Relaxed point defects in ScAlN2 (R-3m)

Each is one defect in a periodic cell, named by the atoms that it adds and removes. Nearby atoms may have rearranged, and its site needn't be the most stable one. Unless it was free, the lattice is the bulk crystal's, which may come from another functional.

One N vacancy (Al25N49Sc25), relaxed in r2SCAN:
99
Lattice="-7.5924 -4.3835 4.9156 0 8.767 4.9156 -7.5924 4.3835 -4.9156" pbc="T T T"
Sc -7.592 4.383 -4.91
Al -9.178 3.468 -2.501
Al -6.006 3.468 -2.501
Al -7.592 6.215 -2.501
N -12.147 1.754 -1.329
N -9.103 1.764 -1.327
N -6.082 1.764 -1.327
N -3.037 1.754 -1.329
N -10.616 4.385 -1.327
N -4.569 4.385 -1.327
N -9.106 7.001 -1.327
N -6.079 7.001 -1.327
N -7.592 9.643 -1.329
Sc -10.625 2.633 0.005
Sc -7.592 2.585 0.033
Sc -4.56 2.633 0.005
Sc -9.15 5.283 0.033
Sc -6.035 5.283 0.033
Sc -7.592 7.885 0.005
N -10.632 0.874 1.331
N -7.592 0.877 1.326
N -4.553 0.874 1.331
N -12.152 3.506 1.331
N -9.106 3.51 1.321
N -6.079 3.51 1.321
N -3.033 3.506 1.331
N -10.629 6.136 1.326
N -7.592 6.131 1.321
N -4.556 6.136 1.326
N -9.112 8.77 1.331
N -6.072 8.77 1.331
N -13.681 0.868 1.359
N -1.504 0.868 1.359
N -7.592 11.414 1.359
Al -10.62 -0.878 2.453
Al -7.592 -0.883 2.457
Al -4.565 -0.878 2.453
Al -12.153 1.75 2.461
Al -9.118 1.753 2.463
Al -6.067 1.753 2.463
Al -3.031 1.75 2.461
Al -13.663 4.392 2.453
Al -10.633 4.378 2.463
Al -7.592 4.383 2.451
Al -4.551 4.378 2.463
Al -1.522 4.392 2.453
Al -12.154 7.017 2.457
Al -9.108 7.02 2.463
Al -6.077 7.02 2.463
Al -3.031 7.017 2.457
Al -10.635 9.636 2.453
Al -4.55 9.636 2.453
Al -7.592 9.65 2.461
N -7.592 -2.631 3.587
N -9.112 -0.001 3.584
N -6.073 -0.001 3.584
N -10.629 2.63 3.582
N -7.592 2.628 3.581
N -4.556 2.63 3.582
N -12.15 5.26 3.584
N -9.113 5.261 3.581
N -6.072 5.261 3.581
N -3.035 5.26 3.584
N -13.667 7.891 3.587
N -10.63 7.892 3.584
N -7.592 7.89 3.582
N -4.555 7.892 3.584
N -1.518 7.891 3.587
Sc -9.116 -1.751 4.904
Sc -6.069 -1.751 4.904
Sc -10.619 0.878 4.917
Sc -7.592 0.882 4.912
Sc -4.566 0.878 4.917
Sc -12.141 3.515 4.917
Sc -9.108 3.509 4.913
Sc -6.077 3.509 4.913
Sc -3.043 3.515 4.917
Sc -13.667 6.131 4.904
Sc -10.624 6.134 4.912
Sc -7.592 6.133 4.913
Sc -4.56 6.134 4.912
Sc -1.518 6.131 4.904
Sc -12.143 8.77 4.904
Sc -9.115 8.757 4.917
Sc -6.07 8.757 4.917
Sc -3.041 8.77 4.904
N -7.592 -0.873 6.243
N -9.111 1.754 6.245
N -6.073 1.754 6.245
N -10.629 4.383 6.245
N -7.592 4.383 6.246
N -4.555 4.383 6.245
N -12.144 7.012 6.243
N -9.11 7.014 6.245
N -6.074 7.014 6.245
N -3.04 7.012 6.243
Al -7.592 2.635 7.372
Al -9.107 5.258 7.372
Al -6.078 5.258 7.372
